Relaxed structures from a DFT study of SiCl4 adsorbed on Si-terminated C49-TiSi2(021) (axes a < c < b)

They can include metastable forms and reference structures, such as a clean host or a free molecule. Learned potentials proposed many of the starting structures, and made any amorphous part.

A slab (Cl4Si61Ti30), relaxed in rev-vdW-DF2 with the first 50 atoms held:
95
Lattice="11.7086 0 0 -1.6479 11.592 0 0 0 27.5" pbc="T T F"
Si 1.822 2.099 6
Si 10.859 4.418 6
Si 8.188 6.736 6
Si 5.517 9.055 6
Si 2.845 11.373 6
Si 8.806 2.053 6.371
Si 6.135 4.371 6.371
Si 3.464 6.689 6.371
Si 0.793 9.008 6.371
Si 9.83 11.326 6.371
Ti 7.108 0.096 7.026
Ti 4.437 2.414 7.026
Ti 1.766 4.732 7.026
Ti -0.906 7.051 7.026
Ti 8.132 9.369 7.026
Ti 11.299 2.226 7.299
Ti 8.627 4.544 7.299
Ti 5.956 6.863 7.299
Ti 3.285 9.181 7.299
Ti 0.614 11.499 7.299
Si 9.6 0.269 7.954
Si 6.929 2.587 7.954
Si 4.258 4.906 7.954
Si 1.586 7.224 7.954
Si -1.085 9.543 7.954
Si 4.876 0.222 8.325
Si 2.205 2.541 8.325
Si -0.466 4.859 8.325
Si 8.571 7.177 8.325
Si 5.9 9.496 8.325
Si 0.732 0.844 9.162
Si 9.77 3.162 9.162
Si 7.098 5.481 9.162
Si 4.427 7.799 9.162
Si 1.756 10.117 9.162
Si 7.717 0.797 9.533
Si 5.045 3.115 9.533
Si 2.374 5.434 9.533
Si -0.297 7.752 9.533
Si 8.74 10.07 9.533
Ti 3.347 1.158 10.188
Ti 0.676 3.477 10.188
Ti 9.713 5.795 10.188
Ti 7.042 8.114 10.188
Ti 4.371 10.432 10.188
Ti 10.209 0.97 10.46
Ti 7.538 3.289 10.46
Ti 4.866 5.607 10.46
Ti 2.195 7.926 10.46
Ti -0.476 10.244 10.46
Si 5.843 1.337 11.135
Si 3.172 3.656 11.135
Si 0.501 5.974 11.136
Si 9.539 8.292 11.136
Si 6.868 10.61 11.135
Si 1.148 1.324 11.515
Si 10.186 3.642 11.516
Si 7.514 5.96 11.516
Si 4.844 8.279 11.516
Si 2.173 10.598 11.515
Si 8.716 1.948 12.327
Si 6.044 4.266 12.327
Si 3.373 6.584 12.326
Si 0.701 8.903 12.325
Si 9.739 11.221 12.327
Si 3.923 1.826 12.811
Si 1.254 4.143 12.813
Si 10.291 6.461 12.814
Si 7.62 8.78 12.812
Si 4.954 11.096 12.808
Ti 11.251 2.171 13.338
Ti 8.579 4.489 13.338
Ti 5.908 6.808 13.339
Ti 3.237 9.127 13.336
Ti 0.565 11.443 13.334
Ti 6.46 2.047 13.612
Ti 3.79 4.365 13.615
Ti 1.119 6.686 13.615
Ti 10.155 9.004 13.615
Ti 7.486 11.322 13.614
Si 4.794 0.122 14.347
Si 2.121 2.446 14.367
Si -0.549 4.764 14.367
Si 8.487 7.083 14.366
Si 5.82 9.401 14.368
Si 8.887 2.145 14.643
Si 6.215 4.461 14.644
Si 3.545 6.78 14.643
Si 0.871 9.101 14.642
Si 9.911 11.419 14.644
Cl 3.2 9.197 17.735
Cl 6.765 0.322 17.811
Cl 3.444 0.618 17.87
Si 3.383 11.087 18.482
Cl 3.41 11.004 20.515

A slab (Cl4Si61Ti30), relaxed in rev-vdW-DF2 with the first 50 atoms held:
95
Lattice="11.7086 0 0 -1.6479 11.592 0 0 0 27.5" pbc="T T F"
Si 1.822 2.099 6
Si 10.859 4.418 6
Si 8.188 6.736 6
Si 5.517 9.055 6
Si 2.845 11.373 6
Si 8.806 2.053 6.371
Si 6.135 4.371 6.371
Si 3.464 6.689 6.371
Si 0.793 9.008 6.371
Si 9.83 11.326 6.371
Ti 7.108 0.096 7.026
Ti 4.437 2.414 7.026
Ti 1.766 4.732 7.026
Ti -0.906 7.051 7.026
Ti 8.132 9.369 7.026
Ti 11.299 2.226 7.299
Ti 8.627 4.544 7.299
Ti 5.956 6.863 7.299
Ti 3.285 9.181 7.299
Ti 0.614 11.499 7.299
Si 9.6 0.269 7.954
Si 6.929 2.587 7.954
Si 4.258 4.906 7.954
Si 1.586 7.224 7.954
Si -1.085 9.543 7.954
Si 4.876 0.222 8.325
Si 2.205 2.541 8.325
Si -0.466 4.859 8.325
Si 8.571 7.177 8.325
Si 5.9 9.496 8.325
Si 0.732 0.844 9.162
Si 9.77 3.162 9.162
Si 7.098 5.481 9.162
Si 4.427 7.799 9.162
Si 1.756 10.117 9.162
Si 7.717 0.797 9.533
Si 5.045 3.115 9.533
Si 2.374 5.434 9.533
Si -0.297 7.752 9.533
Si 8.74 10.07 9.533
Ti 3.347 1.158 10.188
Ti 0.676 3.477 10.188
Ti 9.713 5.795 10.188
Ti 7.042 8.114 10.188
Ti 4.371 10.432 10.188
Ti 10.209 0.97 10.46
Ti 7.538 3.289 10.46
Ti 4.866 5.607 10.46
Ti 2.195 7.926 10.46
Ti -0.476 10.244 10.46
Si 5.843 1.337 11.135
Si 3.172 3.656 11.135
Si 0.501 5.974 11.136
Si 9.539 8.292 11.136
Si 6.868 10.61 11.135
Si 1.148 1.324 11.515
Si 10.186 3.643 11.516
Si 7.515 5.961 11.516
Si 4.845 8.279 11.516
Si 2.173 10.598 11.516
Si 8.716 1.948 12.327
Si 6.044 4.266 12.327
Si 3.373 6.584 12.326
Si 0.701 8.903 12.325
Si 9.739 11.222 12.327
Si 3.923 1.826 12.811
Si 1.254 4.143 12.814
Si 10.291 6.462 12.814
Si 7.62 8.78 12.812
Si 4.954 11.097 12.808
Ti 11.251 2.171 13.338
Ti 8.58 4.489 13.338
Ti 5.908 6.808 13.339
Ti 3.238 9.128 13.336
Ti 0.566 11.444 13.334
Ti 6.46 2.047 13.612
Ti 3.791 4.366 13.615
Ti 1.119 6.686 13.615
Ti 10.155 9.004 13.615
Ti 7.486 11.322 13.614
Si 4.796 0.123 14.348
Si 2.122 2.446 14.367
Si -0.548 4.765 14.367
Si 8.488 7.083 14.366
Si 5.82 9.401 14.368
Si 8.887 2.146 14.643
Si 6.215 4.461 14.643
Si 3.545 6.78 14.642
Si 0.871 9.101 14.642
Si 9.912 11.42 14.644
Cl 3.219 9.095 17.749
Cl 6.772 0.229 17.808
Cl 3.449 0.509 17.876
Si 3.395 10.989 18.489
Cl 3.427 10.915 20.522

A slab (Cl4Si61Ti30), relaxed in rev-vdW-DF2 with the first 50 atoms held:
95
Lattice="11.7086 0 0 -1.6479 11.592 0 0 0 27.5" pbc="T T F"
Si 1.822 2.099 6
Si 10.859 4.418 6
Si 8.188 6.736 6
Si 5.517 9.055 6
Si 2.845 11.373 6
Si 8.806 2.053 6.371
Si 6.135 4.371 6.371
Si 3.464 6.689 6.371
Si 0.793 9.008 6.371
Si 9.83 11.326 6.371
Ti 7.108 0.096 7.026
Ti 4.437 2.414 7.026
Ti 1.766 4.732 7.026
Ti -0.906 7.051 7.026
Ti 8.132 9.369 7.026
Ti 11.299 2.226 7.299
Ti 8.627 4.544 7.299
Ti 5.956 6.863 7.299
Ti 3.285 9.181 7.299
Ti 0.614 11.499 7.299
Si 9.6 0.269 7.954
Si 6.929 2.587 7.954
Si 4.258 4.906 7.954
Si 1.586 7.224 7.954
Si -1.085 9.543 7.954
Si 4.876 0.222 8.325
Si 2.205 2.541 8.325
Si -0.466 4.859 8.325
Si 8.571 7.177 8.325
Si 5.9 9.496 8.325
Si 0.732 0.844 9.162
Si 9.77 3.162 9.162
Si 7.098 5.481 9.162
Si 4.427 7.799 9.162
Si 1.756 10.117 9.162
Si 7.717 0.797 9.533
Si 5.045 3.115 9.533
Si 2.374 5.434 9.533
Si -0.297 7.752 9.533
Si 8.74 10.07 9.533
Ti 3.347 1.158 10.188
Ti 0.676 3.477 10.188
Ti 9.713 5.795 10.188
Ti 7.042 8.114 10.188
Ti 4.371 10.432 10.188
Ti 10.209 0.97 10.46
Ti 7.538 3.289 10.46
Ti 4.866 5.607 10.46
Ti 2.195 7.926 10.46
Ti -0.476 10.244 10.46
Si 5.845 1.337 11.135
Si 3.172 3.655 11.135
Si 0.501 5.975 11.135
Si 9.539 8.293 11.136
Si 6.868 10.61 11.136
Si 1.149 1.324 11.515
Si 10.186 3.642 11.515
Si 7.515 5.961 11.516
Si 4.843 8.279 11.516
Si 2.173 10.597 11.516
Si 8.716 1.948 12.327
Si 6.045 4.266 12.327
Si 3.373 6.584 12.327
Si 0.702 8.903 12.327
Si 9.738 11.221 12.325
Si 3.93 1.823 12.809
Si 1.252 4.145 12.811
Si 10.291 6.462 12.813
Si 7.62 8.78 12.814
Si 4.948 11.099 12.812
Ti 11.251 2.17 13.335
Ti 8.58 4.49 13.337
Ti 5.908 6.808 13.338
Ti 3.237 9.126 13.339
Ti 0.566 11.445 13.335
Ti 6.462 2.049 13.614
Ti 3.789 4.365 13.613
Ti 1.119 6.685 13.615
Ti 10.156 9.005 13.615
Ti 7.484 11.322 13.615
Si 2.122 2.441 14.346
Si 4.797 0.128 14.369
Si -0.551 4.766 14.366
Si 8.489 7.083 14.367
Si 5.816 9.402 14.367
Si 8.888 2.146 14.644
Si 6.217 4.464 14.642
Si 3.544 6.779 14.644
Si 0.874 9.1 14.644
Si 9.909 11.42 14.642
Cl 2.202 0.147 17.731
Cl 4.127 2.86 17.816
Cl 0.809 3.168 17.858
Si 2.387 2.038 18.479
Cl 2.403 1.955 20.512

A slab (Cl4Si61Ti30), relaxed in rev-vdW-DF2 with the first 50 atoms held:
95
Lattice="11.7086 0 0 -1.6479 11.592 0 0 0 27.5" pbc="T T F"
Si 1.822 2.099 6
Si 10.859 4.418 6
Si 8.188 6.736 6
Si 5.517 9.055 6
Si 2.845 11.373 6
Si 8.806 2.053 6.371
Si 6.135 4.371 6.371
Si 3.464 6.689 6.371
Si 0.793 9.008 6.371
Si 9.83 11.326 6.371
Ti 7.108 0.096 7.026
Ti 4.437 2.414 7.026
Ti 1.766 4.732 7.026
Ti -0.906 7.051 7.026
Ti 8.132 9.369 7.026
Ti 11.299 2.226 7.299
Ti 8.627 4.544 7.299
Ti 5.956 6.863 7.299
Ti 3.285 9.181 7.299
Ti 0.614 11.499 7.299
Si 9.6 0.269 7.954
Si 6.929 2.587 7.954
Si 4.258 4.906 7.954
Si 1.586 7.224 7.954
Si -1.085 9.543 7.954
Si 4.876 0.222 8.325
Si 2.205 2.541 8.325
Si -0.466 4.859 8.325
Si 8.571 7.177 8.325
Si 5.9 9.496 8.325
Si 0.732 0.844 9.162
Si 9.77 3.162 9.162
Si 7.098 5.481 9.162
Si 4.427 7.799 9.162
Si 1.756 10.117 9.162
Si 7.717 0.797 9.533
Si 5.045 3.115 9.533
Si 2.374 5.434 9.533
Si -0.297 7.752 9.533
Si 8.74 10.07 9.533
Ti 3.347 1.158 10.188
Ti 0.676 3.477 10.188
Ti 9.713 5.795 10.188
Ti 7.042 8.114 10.188
Ti 4.371 10.432 10.188
Ti 10.209 0.97 10.46
Ti 7.538 3.289 10.46
Ti 4.866 5.607 10.46
Ti 2.195 7.926 10.46
Ti -0.476 10.244 10.46
Si 5.845 1.337 11.135
Si 3.172 3.655 11.135
Si 0.501 5.975 11.135
Si 9.539 8.293 11.136
Si 6.868 10.61 11.136
Si 1.149 1.324 11.515
Si 10.185 3.642 11.515
Si 7.515 5.961 11.516
Si 4.843 8.279 11.516
Si 2.173 10.597 11.516
Si 8.716 1.948 12.327
Si 6.045 4.266 12.327
Si 3.373 6.584 12.327
Si 0.702 8.903 12.327
Si 9.738 11.221 12.325
Si 3.93 1.823 12.808
Si 1.252 4.145 12.811
Si 10.291 6.462 12.813
Si 7.62 8.78 12.814
Si 4.948 11.099 12.813
Ti 11.251 2.17 13.334
Ti 8.58 4.489 13.338
Ti 5.908 6.808 13.338
Ti 3.237 9.126 13.339
Ti 0.566 11.446 13.336
Ti 6.462 2.048 13.614
Ti 3.789 4.365 13.612
Ti 1.119 6.684 13.615
Ti 10.156 9.005 13.615
Ti 7.484 11.322 13.615
Si 2.123 2.44 14.346
Si 4.796 0.128 14.369
Si -0.55 4.766 14.366
Si 8.489 7.083 14.367
Si 5.816 9.402 14.367
Si 8.888 2.146 14.644
Si 6.216 4.463 14.643
Si 3.544 6.779 14.644
Si 0.873 9.099 14.643
Si 9.909 11.419 14.642
Cl 0.609 11.569 17.723
Cl 0.609 2.864 17.825
Cl 3.944 2.84 17.876
Si 2.262 1.87 18.486
Cl 2.228 1.776 20.518

A slab (Cl4Si61Ti30), relaxed in rev-vdW-DF2 with the first 50 atoms held:
95
Lattice="11.7086 0 0 -1.6479 11.592 0 0 0 27.5" pbc="T T F"
Si 1.822 2.099 6
Si 10.859 4.418 6
Si 8.188 6.736 6
Si 5.517 9.055 6
Si 2.845 11.373 6
Si 8.806 2.053 6.371
Si 6.135 4.371 6.371
Si 3.464 6.689 6.371
Si 0.793 9.008 6.371
Si 9.83 11.326 6.371
Ti 7.108 0.096 7.026
Ti 4.437 2.414 7.026
Ti 1.766 4.732 7.026
Ti -0.906 7.051 7.026
Ti 8.132 9.369 7.026
Ti 11.299 2.226 7.299
Ti 8.627 4.544 7.299
Ti 5.956 6.863 7.299
Ti 3.285 9.181 7.299
Ti 0.614 11.499 7.299
Si 9.6 0.269 7.954
Si 6.929 2.587 7.954
Si 4.258 4.906 7.954
Si 1.586 7.224 7.954
Si -1.085 9.543 7.954
Si 4.876 0.222 8.325
Si 2.205 2.541 8.325
Si -0.466 4.859 8.325
Si 8.571 7.177 8.325
Si 5.9 9.496 8.325
Si 0.732 0.844 9.162
Si 9.77 3.162 9.162
Si 7.098 5.481 9.162
Si 4.427 7.799 9.162
Si 1.756 10.117 9.162
Si 7.717 0.797 9.533
Si 5.045 3.115 9.533
Si 2.374 5.434 9.533
Si -0.297 7.752 9.533
Si 8.74 10.07 9.533
Ti 3.347 1.158 10.188
Ti 0.676 3.477 10.188
Ti 9.713 5.795 10.188
Ti 7.042 8.114 10.188
Ti 4.371 10.432 10.188
Ti 10.209 0.97 10.46
Ti 7.538 3.289 10.46
Ti 4.866 5.607 10.46
Ti 2.195 7.926 10.46
Ti -0.476 10.244 10.46
Si 5.844 1.337 11.136
Si 3.173 3.655 11.136
Si 0.502 5.973 11.135
Si 9.538 8.292 11.135
Si 6.867 10.611 11.135
Si 1.149 1.324 11.516
Si 10.187 3.642 11.516
Si 7.515 5.961 11.515
Si 4.843 8.279 11.515
Si 2.172 10.598 11.516
Si 8.716 1.948 12.326
Si 6.043 4.266 12.325
Si 3.373 6.585 12.327
Si 0.702 8.903 12.327
Si 9.739 11.221 12.327
Si 3.925 1.825 12.814
Si 1.254 4.143 12.812
Si 10.297 6.46 12.808
Si 7.618 8.781 12.812
Si 4.949 11.098 12.813
Ti 11.251 2.171 13.339
Ti 8.58 4.491 13.336
Ti 5.908 6.806 13.334
Ti 3.237 9.126 13.338
Ti 0.566 11.444 13.338
Ti 6.462 2.05 13.615
Ti 3.789 4.367 13.615
Ti 1.12 6.685 13.614
Ti 10.155 9.002 13.612
Ti 7.485 11.321 13.615
Si 8.49 7.077 14.347
Si 4.794 0.128 14.367
Si 2.121 2.446 14.366
Si -0.546 4.764 14.368
Si 5.816 9.402 14.367
Si 8.887 2.144 14.642
Si 6.213 4.464 14.641
Si 3.545 6.783 14.644
Si 0.873 9.1 14.643
Si 9.91 11.416 14.643
Cl 8.434 4.497 17.761
Cl 10.426 7.16 17.819
Cl 7.115 7.549 17.86
Si 8.667 6.389 18.491
Cl 8.68 6.324 20.524
